Relaxed surfaces of Si4Ga3S3 (P3m1)

Miller indices refer to the conventional cell with roughly a = 3.7 Å, c = 35.5 Å. A slab's termination, or an adsorbate's site, needn't be the most stable one. Unless it was free, the lattice is the bulk crystal's, which may come from another functional.

A (0001) slab (6 Ga, 6 S and 8 Si atoms), relaxed in r2SCAN+rVV10 with the first 14 atoms held:
20
Lattice="3.7139 0 0 -1.857 3.2164 0 0 0 46.2759" pbc="T T F"
Si 0 2.144 11.195
Si 0 2.144 13.541
Si 0 0 14.381
Si 0 0 16.742
Si 0 2.144 17.582
Si 0 2.144 19.928
Si 1.857 1.072 20.763
Ga 1.857 1.072 23.154
S 0 0 24.153
S 1.857 1.072 27.306
Ga 0 0 28.312
Ga 0 0 30.753
S 1.857 1.072 31.759
S 0 2.144 34.853
S 0 0 6.969
Ga 1.857 1.072 7.97
Si 1.857 1.072 10.361
Ga 0 0 35.86
Ga 0 0 38.3
S 0 2.144 39.309

A (11-20) slab (36 Ga, 36 S and 48 Si atoms), relaxed in r2SCAN+rVV10:
120
Lattice="6.4327 0 0 0 35.4589 0 0 0 23.2249" pbc="T T F"
Si 5.63 2.027 6.402
Si 5.627 33.42 6.398
Si 1.249 5.108 6.466
Si 1.256 30.354 6.462
S 3.185 8.511 7.084
S 0.941 11.611 7.107
S 0.973 16.193 7.113
S 5.363 19.287 7.11
S 5.388 23.893 7.125
S 3.182 26.94 7.069
Si 5.715 4.214 7.227
Si 5.717 31.234 7.225
Si 3.75 1.154 7.385
Ga 1.339 7.315 7.385
Ga 1.349 28.153 7.383
Si 3.751 34.294 7.386
Ga 2.794 12.654 7.573
Ga 2.799 15.093 7.578
Ga 3.539 20.39 7.575
Ga 3.542 22.829 7.576
Si 6.313 1.179 8.546
Si 6.314 34.26 8.544
Si 2.041 4.351 8.602
Si 2.053 31.092 8.602
Si 2.089 2.013 8.753
Si 4.245 5.148 8.763
Ga 4.267 7.547 8.799
Ga 6.339 12.683 8.843
Ga 6.343 15.134 8.845
Ga 6.424 20.346 8.843
Ga 6.429 22.799 8.845
Ga 4.278 27.883 8.791
Si 4.255 30.287 8.759
Si 2.093 33.429 8.754
S 6.412 8.491 8.877
S 4.254 11.558 8.94
S 4.244 16.232 8.929
S 2.092 19.251 8.926
S 2.083 23.916 8.947
S 0.002 26.958 8.871
Si 5.333 1.941 10.569
Si 1.057 5.091 10.608
Si 1.068 30.352 10.608
Si 5.336 33.498 10.567
Si 3.131 1.173 10.69
Si 5.308 4.283 10.673
Ga 1.04 7.487 10.718
S 3.183 8.463 10.714
S 1.007 11.666 10.71
Ga 3.148 12.667 10.74
Ga 3.147 15.125 10.734
S 1.008 16.134 10.719
S 5.332 19.34 10.716
Ga 3.193 20.349 10.736
Ga 3.191 22.804 10.74
S 5.331 23.809 10.713
S 3.205 26.978 10.714
Ga 1.06 27.957 10.718
Si 5.317 31.156 10.67
Si 3.133 34.267 10.692
Si 6.347 1.173 12.535
Ga 4.256 7.487 12.507
S 6.4 8.463 12.51
S 4.224 11.666 12.515
Ga 6.364 12.667 12.485
Ga 6.364 15.125 12.491
S 4.224 16.134 12.506
S 2.116 19.34 12.508
Ga 6.409 20.349 12.489
Ga 6.408 22.804 12.485
S 2.114 23.809 12.512
S 6.421 26.978 12.511
Ga 4.277 27.957 12.507
Si 6.35 34.267 12.533
Si 2.092 4.283 12.552
Si 4.273 5.091 12.617
Si 4.284 30.352 12.616
Si 2.1 31.156 12.555
Si 2.117 1.941 12.656
Si 2.119 33.498 12.658
S 3.196 8.491 14.348
S 1.038 11.558 14.285
S 1.028 16.232 14.296
S 5.309 19.251 14.299
S 5.3 23.916 14.277
Ga 1.051 7.547 14.425
Ga 3.123 12.683 14.382
Ga 3.126 15.134 14.38
Ga 3.208 20.346 14.382
Ga 3.213 22.799 14.38
S 3.218 26.958 14.354
Ga 1.062 27.883 14.434
Si 5.305 2.013 14.472
Si 1.028 5.148 14.462
Si 1.038 30.287 14.466
Si 5.309 33.429 14.471
Si 5.257 4.351 14.623
Si 5.269 31.092 14.623
Si 3.096 1.179 14.679
Si 3.098 34.26 14.681
Ga 6.015 15.093 15.647
Ga 0.323 20.39 15.65
Ga 0.325 22.829 15.649
Ga 6.011 12.654 15.652
Si 0.534 1.154 15.84
Ga 4.555 7.315 15.839
Ga 4.565 28.153 15.842
Si 0.534 34.294 15.839
Si 2.499 4.214 15.997
Si 2.501 31.234 16
S 6.402 8.511 16.141
S 4.157 11.611 16.118
S 4.19 16.193 16.112
S 2.146 19.287 16.115
S 2.171 23.893 16.1
S 6.399 26.94 16.156
Si 2.413 2.027 16.823
Si 4.465 5.108 16.759
Si 4.473 30.354 16.763
Si 2.41 33.42 16.826
